Relaxed structures from a DFT study of an adlayer of NH2 on Si-terminated Mo3Si(110)

They can include metastable forms and reference structures, such as a clean host or a free molecule. Learned potentials proposed many of the starting structures, and made any amorphous part.

A slab (H16Mo48N8Si24), relaxed in rev-vdW-DF2 with the first 32 atoms held:
96
Lattice="11.9807 0 0 -3.9936 11.2955 0 0 0 22.5" pbc="T T F"
Si 5.99 0 6
Si 9.984 1.412 6
Si 1.997 2.824 6
Si 5.99 4.236 6
Si -1.997 5.648 6
Si 1.997 7.06 6
Si 5.99 8.472 6
Si -1.997 9.884 6
Mo 0.499 0.706 6.865
Mo 3.494 0.706 6.865
Mo -0.499 3.53 6.865
Mo 8.486 3.53 6.865
Mo 4.493 6.354 6.865
Mo 7.488 6.354 6.865
Mo 0.499 9.178 6.865
Mo 3.494 9.178 6.865
Mo 7.987 0.706 7.729
Mo 5.99 2.118 7.729
Mo 3.994 3.53 7.729
Mo 1.997 4.942 7.729
Mo 0 6.354 7.729
Mo -1.997 7.766 7.729
Mo 7.987 9.178 7.729
Mo 5.99 10.589 7.729
Mo 1.498 2.118 8.594
Mo 10.483 2.118 8.594
Mo 6.489 4.942 8.594
Mo 9.485 4.942 8.594
Mo 2.496 7.766 8.594
Mo 5.491 7.766 8.594
Mo -1.498 10.589 8.594
Mo 1.498 10.589 8.594
Si 4.003 1.418 9.433
Si 7.985 2.813 9.433
Si 0.009 4.242 9.433
Si 3.991 5.637 9.433
Si 7.996 7.065 9.433
Si -0.002 8.461 9.433
Si 4.003 9.889 9.433
Si 7.985 11.285 9.433
Mo 9.438 0.634 10.34
Mo 6.541 0.774 10.339
Mo 5.445 3.458 10.339
Mo 2.548 3.598 10.34
Mo 1.451 6.282 10.34
Mo -1.446 6.422 10.34
Mo -2.543 9.106 10.34
Mo 6.541 9.246 10.34
Mo 2.011 0.709 11.123
Mo 0.001 2.103 11.122
Mo 9.998 3.533 11.123
Mo 7.988 4.927 11.122
Mo 6.004 6.357 11.122
Mo 3.995 7.751 11.122
Mo 2.011 9.181 11.122
Mo 0.001 10.575 11.122
Mo 4.379 1.955 12.078
Mo 7.604 2.278 12.078
Mo 0.385 4.779 12.078
Mo 3.61 5.102 12.078
Mo 8.373 7.603 12.078
Mo -0.383 7.926 12.078
Mo 4.379 10.427 12.078
Mo 7.604 10.75 12.078
Si 6.08 0.021 12.731
Si 9.994 1.32 12.731
Si 2.086 2.845 12.731
Si 6 4.144 12.731
Si -1.908 5.669 12.731
Si 2.007 6.968 12.731
Si 6.08 8.493 12.731
Si -1.986 9.791 12.731
N 5.021 0.819 14.01
N 8.889 2.052 14.011
N 1.028 3.643 14.011
N 4.895 4.875 14.01
N 9.015 6.467 14.011
N 0.902 7.699 14.011
N 5.022 9.291 14.011
N -3.091 10.523 14.011
H 1.164 0.14 14.398
H 4.248 0.268 14.398
H 9.15 2.965 14.398
H 0.254 3.092 14.398
H 5.157 5.788 14.398
H 8.242 5.916 14.398
H 1.163 8.613 14.398
H 4.247 8.741 14.397
H 5.481 1.368 14.741
H 8.525 1.435 14.742
H 1.488 4.192 14.741
H 4.531 4.258 14.741
H 9.476 7.015 14.741
H 0.538 7.082 14.741
H 5.482 9.84 14.741
H -3.455 9.906 14.741

A slab (H16Mo48N8Si24), relaxed in rev-vdW-DF2 with the first 32 atoms held:
96
Lattice="11.9807 0 0 -3.9936 11.2955 0 0 0 22.5" pbc="T T F"
Si 5.99 0 6
Si 9.984 1.412 6
Si 1.997 2.824 6
Si 5.99 4.236 6
Si -1.997 5.648 6
Si 1.997 7.06 6
Si 5.99 8.472 6
Si -1.997 9.884 6
Mo 0.499 0.706 6.865
Mo 3.494 0.706 6.865
Mo -0.499 3.53 6.865
Mo 8.486 3.53 6.865
Mo 4.493 6.354 6.865
Mo 7.488 6.354 6.865
Mo 0.499 9.178 6.865
Mo 3.494 9.178 6.865
Mo 7.987 0.706 7.729
Mo 5.99 2.118 7.729
Mo 3.994 3.53 7.729
Mo 1.997 4.942 7.729
Mo 0 6.354 7.729
Mo -1.997 7.766 7.729
Mo 7.987 9.178 7.729
Mo 5.99 10.589 7.729
Mo 1.498 2.118 8.594
Mo 10.483 2.118 8.594
Mo 6.489 4.942 8.594
Mo 9.485 4.942 8.594
Mo 2.496 7.766 8.594
Mo 5.491 7.766 8.594
Mo -1.498 10.589 8.594
Mo 1.498 10.589 8.594
Si 3.997 1.412 9.439
Si 7.99 2.815 9.437
Si 0.013 4.226 9.443
Si 3.977 5.62 9.435
Si 7.996 7.066 9.428
Si -0.01 8.472 9.437
Si 4.006 9.886 9.427
Si 7.978 11.287 9.431
Mo 9.438 0.634 10.345
Mo 6.546 0.771 10.323
Mo 5.446 3.453 10.329
Mo 1.445 6.285 10.323
Mo -1.452 6.42 10.333
Mo -2.544 9.106 10.34
Mo 6.539 9.241 10.337
Mo 2.534 3.577 10.433
Mo 2.001 0.694 11.099
Mo -0.008 2.091 11.143
Mo 9.987 3.522 11.136
Mo 7.985 4.923 11.12
Mo 6 6.358 11.114
Mo 3.983 7.743 11.111
Mo 2.01 9.178 11.097
Mo 0.006 10.594 11.166
Mo 4.492 1.939 12.064
Mo 7.576 2.259 12.115
Mo 0.354 4.831 12.052
Mo 3.61 5.142 12.085
Mo 8.364 7.598 12.071
Mo -0.398 7.932 12.07
Mo 4.379 10.414 12.057
Mo 7.588 10.74 12.083
Si 6.087 0.043 12.719
Si 9.984 1.316 12.74
Si 6.015 4.168 12.709
Si -1.935 5.679 12.731
Si 1.975 6.985 12.732
Si 6.073 8.482 12.724
Si -2.003 9.807 12.73
Si 1.983 2.796 12.806
N 8.852 2.003 14.024
N 3.251 2.076 13.95
N 0.903 3.717 13.979
N 4.91 4.88 13.996
N 8.992 6.475 14.015
N 0.897 7.767 14
N 4.995 9.271 13.993
N -3.144 10.473 14.022
H 3.094 1.112 14.262
H 0.099 3.199 14.349
H 5.151 5.82 14.327
H 1.156 8.7 14.34
H 9.094 2.908 14.439
H 8.216 5.926 14.401
H 4.217 8.719 14.37
H 1.057 0.083 14.456
H 8.46 1.369 14.724
H 3.577 2.628 14.749
H 1.336 4.282 14.715
H 9.455 7.021 14.746
H 5.445 9.821 14.73
H 8.474 9.818 14.719
H 4.637 4.3 14.794
H 0.533 7.186 14.759

A slab (H16Mo48N8Si24), relaxed in rev-vdW-DF2 with the first 32 atoms held:
96
Lattice="11.9807 0 0 -3.9936 11.2955 0 0 0 22.5" pbc="T T F"
Si 5.99 0 6
Si 9.984 1.412 6
Si 1.997 2.824 6
Si 5.99 4.236 6
Si -1.997 5.648 6
Si 1.997 7.06 6
Si 5.99 8.472 6
Si -1.997 9.884 6
Mo 0.499 0.706 6.865
Mo 3.494 0.706 6.865
Mo -0.499 3.53 6.865
Mo 8.486 3.53 6.865
Mo 4.493 6.354 6.865
Mo 7.488 6.354 6.865
Mo 0.499 9.178 6.865
Mo 3.494 9.178 6.865
Mo 7.987 0.706 7.729
Mo 5.99 2.118 7.729
Mo 3.994 3.53 7.729
Mo 1.997 4.942 7.729
Mo 0 6.354 7.729
Mo -1.997 7.766 7.729
Mo 7.987 9.178 7.729
Mo 5.99 10.589 7.729
Mo 1.498 2.118 8.594
Mo 10.483 2.118 8.594
Mo 6.489 4.942 8.594
Mo 9.485 4.942 8.594
Mo 2.496 7.766 8.594
Mo 5.491 7.766 8.594
Mo -1.498 10.589 8.594
Mo 1.498 10.589 8.594
Si 4.022 1.432 9.436
Si 7.968 2.828 9.434
Si 0.004 4.235 9.442
Si 3.991 5.65 9.442
Si 7.998 7.064 9.432
Si -0.011 8.48 9.443
Si 4.008 9.882 9.436
Si 7.973 11.294 9.428
Mo 9.443 0.632 10.324
Mo 6.541 0.773 10.334
Mo 2.536 3.607 10.324
Mo 1.449 6.292 10.338
Mo -1.451 6.428 10.337
Mo -2.538 9.111 10.341
Mo 6.537 9.246 10.344
Mo 5.455 3.487 10.425
Mo 1.996 0.71 11.07
Mo 9.976 3.522 11.105
Mo 7.999 4.967 11.133
Mo 5.993 6.363 11.097
Mo 2.003 9.195 11.09
Mo -0.002 2.108 11.155
Mo 3.994 7.776 11.18
Mo 0.011 10.602 11.174
Mo 7.638 2.244 12.04
Mo 4.392 1.928 12.084
Mo 0.424 4.782 12.084
Mo 3.497 5.123 12.071
Mo 8.421 7.615 12.099
Mo -0.439 7.927 12.094
Mo 4.43 10.436 12.116
Mo 7.559 10.75 12.072
Si 6.033 0.07 12.741
Si 9.929 1.341 12.721
Si 1.992 2.869 12.707
Si -2.004 5.701 12.717
Si 1.967 7.046 12.721
Si 5.995 8.517 12.725
Si -1.993 9.848 12.714
Si 6.007 4.276 12.802
N 3.125 2.204 14
N 7.099 3.351 13.968
N -0.913 4.946 13.985
N 4.755 4.997 13.958
N 0.85 7.72 14.017
N 7.119 7.837 14.014
N -3.116 10.562 13.985
N 3.171 10.687 14.033
H 4.907 5.971 14.237
H 1.038 0.227 14.303
H 7.901 3.869 14.344
H -1.146 3.989 14.271
H 2.962 1.258 14.357
H 6.94 6.887 14.356
H 1.011 8.672 14.358
H 2.982 9.773 14.456
H 7.561 0.034 14.724
H 6.661 2.785 14.7
H 3.4 2.811 14.777
H 4.446 4.465 14.778
H -0.634 5.496 14.803
H 0.574 7.117 14.796
H 7.383 8.434 14.803
H -3.39 9.982 14.783

A slab (H16Mo48N8Si24), relaxed in rev-vdW-DF2 with the first 32 atoms held:
96
Lattice="11.9807 0 0 -3.9936 11.2955 0 0 0 22.5" pbc="T T F"
Si 5.99 0 6
Si 9.984 1.412 6
Si 1.997 2.824 6
Si 5.99 4.236 6
Si -1.997 5.648 6
Si 1.997 7.06 6
Si 5.99 8.472 6
Si -1.997 9.884 6
Mo 0.499 0.706 6.865
Mo 3.494 0.706 6.865
Mo -0.499 3.53 6.865
Mo 8.486 3.53 6.865
Mo 4.493 6.354 6.865
Mo 7.488 6.354 6.865
Mo 0.499 9.178 6.865
Mo 3.494 9.178 6.865
Mo 7.987 0.706 7.729
Mo 5.99 2.118 7.729
Mo 3.994 3.53 7.729
Mo 1.997 4.942 7.729
Mo 0 6.354 7.729
Mo -1.997 7.766 7.729
Mo 7.987 9.178 7.729
Mo 5.99 10.589 7.729
Mo 1.498 2.118 8.594
Mo 10.483 2.118 8.594
Mo 6.489 4.942 8.594
Mo 9.485 4.942 8.594
Mo 2.496 7.766 8.594
Mo 5.491 7.766 8.594
Mo -1.498 10.589 8.594
Mo 1.498 10.589 8.594
Si 3.992 1.409 9.427
Si 0.003 4.241 9.436
Si 3.988 5.643 9.432
Si 7.997 7.063 9.438
Si -0.01 8.463 9.438
Si 4.015 9.883 9.418
Si 7.985 11.287 9.437
Si 7.985 2.815 9.454
Mo 9.432 0.647 10.338
Mo 6.547 0.756 10.327
Mo 5.444 3.461 10.326
Mo 2.531 3.617 10.334
Mo 1.445 6.285 10.345
Mo -1.451 6.419 10.349
Mo -2.537 9.108 10.344
Mo 6.549 9.247 10.341
Mo 2.02 0.715 11.124
Mo 0 2.104 11.123
Mo 9.987 3.531 11.131
Mo 7.977 4.914 11.138
Mo 6.002 6.358 11.126
Mo 3.995 7.751 11.113
Mo 2.015 9.188 11.086
Mo 0.021 10.592 11.145
Mo 4.469 1.999 12.03
Mo 4.361 10.43 12.037
Mo 7.491 2.181 12.132
Mo 0.384 4.783 12.084
Mo 3.608 5.108 12.072
Mo 8.369 7.609 12.081
Mo -0.375 7.935 12.082
Mo 7.61 10.757 12.082
Si 9.998 1.319 12.72
Si 2.109 2.833 12.712
Si 5.985 4.16 12.744
Si -1.914 5.665 12.743
Si 2.012 6.995 12.734
Si 6.062 8.511 12.736
Si -1.98 9.794 12.735
Si 2.037 11.256 12.85
N 8.88 2.039 13.991
N 1.063 3.639 13.996
N 4.897 4.897 14.024
N 9.015 6.485 14.014
N 0.938 7.774 13.989
N 4.979 9.321 13.997
N -3.08 10.529 14.012
H 9.125 2.97 14.346
H 1.191 8.725 14.328
H 1.193 0.14 14.402
H 0.3 3.083 14.397
H 5.144 5.818 14.402
H 8.241 5.941 14.411
H 4.203 8.775 14.387
N 1.561 10.793 14.537
H 8.552 1.435 14.748
H 1.532 4.188 14.721
H 9.482 7.037 14.739
H 0.583 7.189 14.748
H -3.443 9.913 14.743
H 5.438 9.871 14.728
H 4.551 4.276 14.76
H 0.618 11.109 14.786
H 2.204 11.122 15.264

A slab (H24Mo48N12Si24), relaxed in rev-vdW-DF2 with the first 32 atoms held:
108
Lattice="11.9807 0 0 -3.9936 11.2955 0 0 0 22.5" pbc="T T F"
Si 5.99 0 6
Si 9.984 1.412 6
Si 1.997 2.824 6
Si 5.99 4.236 6
Si -1.997 5.648 6
Si 1.997 7.06 6
Si 5.99 8.472 6
Si -1.997 9.884 6
Mo 0.499 0.706 6.865
Mo 3.494 0.706 6.865
Mo -0.499 3.53 6.865
Mo 8.486 3.53 6.865
Mo 4.493 6.354 6.865
Mo 7.488 6.354 6.865
Mo 0.499 9.178 6.865
Mo 3.494 9.178 6.865
Mo 7.987 0.706 7.729
Mo 5.99 2.118 7.729
Mo 3.994 3.53 7.729
Mo 1.997 4.942 7.729
Mo 0 6.354 7.729
Mo -1.997 7.766 7.729
Mo 7.987 9.178 7.729
Mo 5.99 10.589 7.729
Mo 1.498 2.118 8.594
Mo 10.483 2.118 8.594
Mo 6.489 4.942 8.594
Mo 9.485 4.942 8.594
Mo 2.496 7.766 8.594
Mo 5.491 7.766 8.594
Mo -1.498 10.589 8.594
Mo 1.498 10.589 8.594
Si 4.023 1.413 9.424
Si 7.958 2.823 9.425
Si 8.017 7.061 9.425
Si -0.03 8.47 9.425
Si -0.004 4.243 9.465
Si 3.997 5.64 9.465
Si 3.99 9.891 9.465
Si -3.99 11.288 9.465
Mo 9.458 0.666 10.31
Mo 2.523 3.569 10.31
Mo 1.471 6.314 10.31
Mo 6.517 9.217 10.31
Mo 6.55 0.739 10.389
Mo 5.431 3.497 10.39
Mo -1.438 6.386 10.39
Mo -2.556 9.145 10.39
Mo 2.004 0.73 11.107
Mo 0 2.118 11.148
Mo 9.977 3.506 11.107
Mo 7.987 4.942 11.094
Mo 5.998 6.378 11.107
Mo 3.993 7.766 11.148
Mo 1.99 9.153 11.107
Mo 0 10.589 11.094
Mo 4.3 2.011 12.001
Mo 7.68 2.224 12.002
Mo 8.294 7.659 12.002
Mo -0.307 7.872 12.002
Mo 0.629 4.864 12.114
Mo 3.365 5.019 12.113
Mo 4.623 10.512 12.114
Mo 7.358 10.667 12.113
Si 5.975 4.239 12.775
Si -1.98 5.645 12.775
Si -2.013 9.887 12.775
Si 2.013 11.292 12.775
Si 9.989 1.455 12.902
Si 1.992 2.781 12.902
Si 2.002 7.103 12.902
Si 5.986 8.428 12.902
N 4.899 0.943 13.93
N 7.08 3.29 13.93
N -0.779 4.847 13.907
N 4.773 5.036 13.906
N 8.893 6.59 13.931
N -0.907 8.939 13.931
N 3.214 10.494 13.907
N -3.215 10.685 13.906
H 1.039 0.339 14.245
H -1.043 3.898 14.247
H 5.034 5.986 14.245
H 2.951 9.546 14.247
H 4.07 0.437 14.258
H 7.912 3.792 14.26
H 8.064 6.083 14.258
H -0.076 9.442 14.26
N 10.319 1.989 14.612
N 1.665 2.25 14.614
N 2.332 7.635 14.612
N 5.658 7.897 14.613
H 5.314 1.429 14.734
H 6.665 2.803 14.733
H 4.414 4.464 14.678
H -0.421 5.419 14.679
H 9.307 7.075 14.735
H -1.322 8.451 14.733
H -3.574 10.112 14.678
H 3.572 11.067 14.678
H 11.064 1.451 15.065
H 0.944 2.811 15.078
H 3.077 7.096 15.065
H 4.934 8.456 15.076
H 9.493 1.947 15.217
H 2.5 2.266 15.208
H 1.507 7.594 15.217
H 6.491 7.916 15.21

A slab (H24Mo48N12Si24), relaxed in rev-vdW-DF2 with the first 32 atoms held:
108
Lattice="11.9807 0 0 -3.9936 11.2955 0 0 0 22.5" pbc="T T F"
Si 5.99 0 6
Si 9.984 1.412 6
Si 1.997 2.824 6
Si 5.99 4.236 6
Si -1.997 5.648 6
Si 1.997 7.06 6
Si 5.99 8.472 6
Si -1.997 9.884 6
Mo 0.499 0.706 6.865
Mo 3.494 0.706 6.865
Mo -0.499 3.53 6.865
Mo 8.486 3.53 6.865
Mo 4.493 6.354 6.865
Mo 7.488 6.354 6.865
Mo 0.499 9.178 6.865
Mo 3.494 9.178 6.865
Mo 7.987 0.706 7.729
Mo 5.99 2.118 7.729
Mo 3.994 3.53 7.729
Mo 1.997 4.942 7.729
Mo 0 6.354 7.729
Mo -1.997 7.766 7.729
Mo 7.987 9.178 7.729
Mo 5.99 10.589 7.729
Mo 1.498 2.118 8.594
Mo 10.483 2.118 8.594
Mo 6.489 4.942 8.594
Mo 9.485 4.942 8.594
Mo 2.496 7.766 8.594
Mo 5.491 7.766 8.594
Mo -1.498 10.589 8.594
Mo 1.498 10.589 8.594
Si -0.001 0.002 9.448
Si 4.021 1.423 9.426
Si 7.958 2.817 9.421
Si 0.007 4.263 9.431
Si 8.005 7.048 9.417
Si -0.005 8.452 9.43
Si 3.993 9.893 9.442
Si 3.983 5.639 9.493
Mo 9.464 0.65 10.297
Mo 2.535 3.596 10.346
Mo -2.565 9.132 10.311
Mo 6.538 9.217 10.308
Mo 6.54 0.723 10.379
Mo 5.442 3.497 10.398
Mo 1.481 6.3 10.426
Mo -1.469 6.412 10.394
Mo 1.998 0.729 11.077
Mo 0.009 2.112 11.131
Mo 9.981 3.506 11.09
Mo 7.998 4.937 11.104
Mo 5.999 6.379 11.131
Mo 4.039 7.798 11.126
Mo 2.008 9.175 11.115
Mo -0.022 10.573 11.123
Mo 4.305 1.996 12.006
Mo 7.719 2.172 11.987
Mo 0.432 4.701 12.025
Mo 8.315 7.676 12.01
Mo -0.496 8.007 12.034
Mo 4.624 10.499 12.1
Mo 7.417 10.668 12.102
Mo 3.553 5.005 12.195
Si -2.07 9.871 12.702
Si 6.211 4.12 12.779
Si 9.932 5.662 12.784
Si 1.865 7.213 12.789
Si 2.037 11.289 12.772
Si 10.025 1.421 12.871
Si 2.002 2.806 12.899
Si 6.008 8.448 12.894
N 4.907 0.908 13.936
N 5.007 4.753 13.946
N -0.824 4.871 13.915
N 2.938 6.365 13.936
N -3.157 10.646 13.948
N 3.276 10.553 13.943
N 7.284 3.147 13.973
N 8.878 6.637 13.977
N 0.548 7.779 13.993
H -1.098 3.911 14.222
H 1.093 0.301 14.284
H 4.101 0.357 14.254
H 8.147 3.606 14.282
H 3.759 6.888 14.281
H 3.057 9.618 14.305
H 5.23 5.664 14.37
H 8.112 6.113 14.415
H 0.682 8.714 14.387
N 10.341 2.001 14.571
N 1.688 2.26 14.618
N 5.629 7.935 14.617
H 5.311 1.392 14.746
H 4.637 4.114 14.655
H -0.51 5.388 14.746
H 2.511 5.826 14.696
H 0.217 7.157 14.736
H 9.356 7.215 14.677
H -3.501 10.057 14.712
H 3.637 11.15 14.695
H 6.866 2.659 14.773
H 11.154 1.541 14.994
H 1.011 2.846 15.116
H 6.468 7.629 15.124
H 9.547 1.877 15.207
H 2.535 2.203 15.193
H 5.223 8.699 15.169

A slab (H24Mo48N12Si24), relaxed in rev-vdW-DF2 with the first 32 atoms held:
108
Lattice="11.9807 0 0 -3.9936 11.2955 0 0 0 22.5" pbc="T T F"
Si 5.99 0 6
Si 9.984 1.412 6
Si 1.997 2.824 6
Si 5.99 4.236 6
Si -1.997 5.648 6
Si 1.997 7.06 6
Si 5.99 8.472 6
Si -1.997 9.884 6
Mo 0.499 0.706 6.865
Mo 3.494 0.706 6.865
Mo -0.499 3.53 6.865
Mo 8.486 3.53 6.865
Mo 4.493 6.354 6.865
Mo 7.488 6.354 6.865
Mo 0.499 9.178 6.865
Mo 3.494 9.178 6.865
Mo 7.987 0.706 7.729
Mo 5.99 2.118 7.729
Mo 3.994 3.53 7.729
Mo 1.997 4.942 7.729
Mo 0 6.354 7.729
Mo -1.997 7.766 7.729
Mo 7.987 9.178 7.729
Mo 5.99 10.589 7.729
Mo 1.498 2.118 8.594
Mo 10.483 2.118 8.594
Mo 6.489 4.942 8.594
Mo 9.485 4.942 8.594
Mo 2.496 7.766 8.594
Mo 5.491 7.766 8.594
Mo -1.498 10.589 8.594
Mo 1.498 10.589 8.594
Si 4.023 1.432 9.411
Si 7.96 2.848 9.426
Si 8.02 7.064 9.42
Si -0.034 8.478 9.421
Si 4.001 9.892 9.45
Si 0.007 4.251 9.463
Si 4.008 5.632 9.468
Si -3.985 11.293 9.461
Mo 9.456 0.672 10.312
Mo 6.564 0.768 10.299
Mo 2.534 3.571 10.312
Mo 1.481 6.313 10.311
Mo 6.517 9.227 10.304
Mo -1.428 6.4 10.39
Mo -2.553 9.155 10.404
Mo 5.456 3.509 10.514
Mo 2.015 0.749 11.116
Mo -0.001 2.135 11.14
Mo 9.986 3.534 11.1
Mo 7.997 4.969 11.077
Mo 6.006 6.39 11.095
Mo 4.01 7.779 11.136
Mo 2.004 9.161 11.07
Mo 0.022 10.623 11.106
Mo 7.683 2.196 11.988
Mo 8.279 7.645 12.009
Mo -0.289 7.9 11.994
Mo 4.356 1.913 12.142
Mo 0.629 4.884 12.13
Mo 3.353 5.048 12.1
Mo 4.583 10.535 12.111
Mo 7.363 10.683 12.09
Si 6.04 -0.001 12.638
Si -1.977 5.681 12.776
Si -2.027 9.923 12.771
Si 9.997 1.478 12.888
Si 1.939 2.774 12.868
Si 2.014 7.146 12.895
Si 5.987 8.484 12.892
Si 5.808 3.946 13.092
H 8.188 4.019 13.811
N 7.333 3.466 13.938
N -0.784 4.886 13.919
N 4.793 5.202 13.899
N -0.888 9.015 13.905
N 3.096 10.589 13.945
N -3.266 10.655 13.912
H 5.132 6.177 13.992
N 8.924 6.658 13.951
N 4.863 2.6 14.122
H -0.073 9.563 14.201
H 0.918 0.31 14.267
H -1.065 3.945 14.264
H 2.832 9.643 14.298
H 8.137 6.136 14.352
N 10.396 2.016 14.57
N 1.688 2.299 14.61
N 2.378 7.699 14.59
N 5.693 8.016 14.628
H 5.432 1.957 14.673
H 4.067 2.919 14.68
H -0.439 5.464 14.692
H 9.371 7.179 14.713
H -1.267 8.539 14.732
H 8.331 10.064 14.656
H 3.428 11.199 14.696
H -0.613 1.808 14.836
H 4.394 4.935 14.806
H 7.305 3.061 14.879
H 3.271 7.344 14.95
H 2.406 1.717 15.048
H 5.109 8.687 15.136
H 1.438 3.06 15.248
H 6.548 7.869 15.172
H 9.774 1.659 15.3
H 1.646 7.466 15.268

A slab (H24Mo48N12Si24), relaxed in rev-vdW-DF2 with the first 32 atoms held:
108
Lattice="11.9807 0 0 -3.9936 11.2955 0 0 0 22.5" pbc="T T F"
Si 5.99 0 6
Si 9.984 1.412 6
Si 1.997 2.824 6
Si 5.99 4.236 6
Si -1.997 5.648 6
Si 1.997 7.06 6
Si 5.99 8.472 6
Si -1.997 9.884 6
Mo 0.499 0.706 6.865
Mo 3.494 0.706 6.865
Mo -0.499 3.53 6.865
Mo 8.486 3.53 6.865
Mo 4.493 6.354 6.865
Mo 7.488 6.354 6.865
Mo 0.499 9.178 6.865
Mo 3.494 9.178 6.865
Mo 7.987 0.706 7.729
Mo 5.99 2.118 7.729
Mo 3.994 3.53 7.729
Mo 1.997 4.942 7.729
Mo 0 6.354 7.729
Mo -1.997 7.766 7.729
Mo 7.987 9.178 7.729
Mo 5.99 10.589 7.729
Mo 1.498 2.118 8.594
Mo 10.483 2.118 8.594
Mo 6.489 4.942 8.594
Mo 9.485 4.942 8.594
Mo 2.496 7.766 8.594
Mo 5.491 7.766 8.594
Mo -1.498 10.589 8.594
Mo 1.498 10.589 8.594
Si 4.027 1.407 9.42
Si 7.969 2.808 9.429
Si 0.004 4.249 9.422
Si 3.981 5.637 9.441
Si 8.013 7.081 9.422
Si -0.032 8.476 9.425
Si 4.012 9.894 9.468
Si 7.973 11.286 9.476
Mo 2.53 3.571 10.306
Mo 1.464 6.298 10.301
Mo 6.569 0.713 10.383
Mo 9.459 0.65 10.374
Mo 5.432 3.486 10.375
Mo -1.442 6.417 10.384
Mo -2.574 9.176 10.409
Mo 6.517 9.235 10.373
Mo 1.998 0.731 11.108
Mo 0.021 2.133 11.141
Mo 9.997 3.583 11.077
Mo 7.992 4.945 11.069
Mo 5.985 6.316 11.073
Mo 3.991 7.762 11.139
Mo 1.994 9.168 11.098
Mo 0.004 10.596 11.105
Mo 4.303 2.001 11.997
Mo 7.669 2.22 12.001
Mo 8.299 7.638 12.009
Mo -0.32 7.906 12.022
Mo 0.54 4.798 12.065
Mo 3.415 5.003 12.102
Mo 4.615 10.441 12.243
Mo 7.333 10.723 12.258
Si 1.961 7.009 12.719
Si 5.982 0.055 12.78
Si 10.042 1.749 12.815
Si 5.995 4.218 12.764
Si -1.971 5.659 12.775
Si 5.943 8.143 12.823
Si -2.007 9.915 12.789
Si 2.001 2.811 12.883
N 7.144 3.344 13.933
N 4.752 4.911 13.916
N -0.725 4.962 13.935
N 8.865 6.549 13.943
N -0.945 8.918 13.94
N 3.028 10.355 13.909
N 5.956 10.595 13.939
N -3.112 10.773 13.947
N 4.916 1.019 13.966
H 2.713 9.39 14.076
H 1.119 0.447 14.233
H 7.993 3.854 14.195
H 8.028 6.033 14.231
H -0.99 4.042 14.334
H 4.985 5.848 14.292
H -0.123 9.404 14.316
H 4.121 0.496 14.351
H 9.864 0.126 14.542
N 10.335 2.132 14.549
N 1.699 2.347 14.628
H 4.381 4.3 14.649
H -0.321 5.584 14.642
N 5.645 7.754 14.56
H 6.049 9.776 14.552
H 5.359 1.541 14.731
H -1.384 8.398 14.707
H 6.767 2.888 14.772
H 9.256 7.011 14.773
H -3.444 10.245 14.761
H 3.36 10.785 14.78
H 11.203 1.812 14.99
H 4.786 8.061 15.022
H 1.183 3.075 15.134
H 2.566 2.18 15.151
H 9.565 2.176 15.218
H 6.417 7.693 15.226

A slab (H28Mo48N14Si24), relaxed in rev-vdW-DF2 with the first 32 atoms held:
114
Lattice="11.9807 0 0 -3.9936 11.2955 0 0 0 22.5" pbc="T T F"
Si 5.99 0 6
Si 9.984 1.412 6
Si 1.997 2.824 6
Si 5.99 4.236 6
Si -1.997 5.648 6
Si 1.997 7.06 6
Si 5.99 8.472 6
Si -1.997 9.884 6
Mo 0.499 0.706 6.865
Mo 3.494 0.706 6.865
Mo -0.499 3.53 6.865
Mo 8.486 3.53 6.865
Mo 4.493 6.354 6.865
Mo 7.488 6.354 6.865
Mo 0.499 9.178 6.865
Mo 3.494 9.178 6.865
Mo 7.987 0.706 7.729
Mo 5.99 2.118 7.729
Mo 3.994 3.53 7.729
Mo 1.997 4.942 7.729
Mo 0 6.354 7.729
Mo -1.997 7.766 7.729
Mo 7.987 9.178 7.729
Mo 5.99 10.589 7.729
Mo 1.498 2.118 8.594
Mo 10.483 2.118 8.594
Mo 6.489 4.942 8.594
Mo 9.485 4.942 8.594
Mo 2.496 7.766 8.594
Mo 5.491 7.766 8.594
Mo -1.498 10.589 8.594
Mo 1.498 10.589 8.594
Si 4.022 1.417 9.421
Si 7.959 2.818 9.421
Si 8.015 7.065 9.421
Si -0.028 8.466 9.421
Si 0.028 4.252 9.453
Si 3.965 5.632 9.453
Si 4.022 9.9 9.453
Si 7.959 11.28 9.452
Mo 6.571 0.724 10.373
Mo 9.462 0.653 10.36
Mo 5.408 3.513 10.374
Mo 2.518 3.583 10.359
Mo 1.475 6.301 10.36
Mo -1.416 6.372 10.373
Mo -2.579 9.16 10.374
Mo 6.512 9.231 10.36
Mo 1.981 0.664 11.069
Mo 0.001 2.118 11.143
Mo 10 3.572 11.068
Mo 7.987 4.942 11.084
Mo 5.974 6.311 11.069
Mo 3.994 7.766 11.143
Mo 2.013 9.22 11.069
Mo 0 10.589 11.084
Mo 4.304 2 11.991
Mo 7.678 2.233 11.991
Mo 8.297 7.65 11.991
Mo -0.309 7.881 11.99
Mo 0.64 4.819 12.239
Mo 3.353 5.063 12.241
Mo 4.636 10.468 12.239
Mo 7.349 10.712 12.239
Si 5.97 0.051 12.77
Si 10.033 1.72 12.802
Si 1.952 2.516 12.802
Si 6.011 4.182 12.77
Si 9.962 5.7 12.769
Si 2.046 7.367 12.802
Si 5.944 8.163 12.801
Si -1.975 9.829 12.77
N -0.878 4.894 13.927
N 1.995 4.942 13.928
N 4.872 4.989 13.93
N 3.118 10.542 13.928
N -3.112 10.637 13.929
N 5.992 10.59 13.928
N 4.854 0.97 13.953
N 7.128 3.263 13.95
N 8.847 6.62 13.952
N -0.857 8.911 13.951
H 1.151 0.289 14.261
H 4.042 0.438 14.283
H 7.939 3.798 14.281
H -1.147 3.947 14.26
H 5.141 5.937 14.261
H 8.035 6.088 14.284
H -0.046 9.445 14.28
H 2.85 9.595 14.262
H 9.864 0.109 14.539
H 2.111 4.127 14.54
H 1.871 5.756 14.539
H 6.11 9.775 14.539
N 1.703 2.13 14.562
N 10.279 2.107 14.562
N 2.29 7.754 14.563
N 5.695 7.779 14.562
H 4.53 4.424 14.713
H -0.536 5.459 14.71
H -3.455 10.073 14.713
H 3.46 11.108 14.711
H 5.264 1.465 14.754
H 6.721 2.766 14.752
H 9.257 7.116 14.753
H -1.266 8.415 14.753
H 11.047 1.658 15.068
H 0.931 2.575 15.064
H 3.053 7.3 15.072
H 4.925 8.228 15.063
H 2.525 2.062 15.167
H 9.456 2.18 15.165
H 6.516 7.708 15.167
H 1.464 7.83 15.162
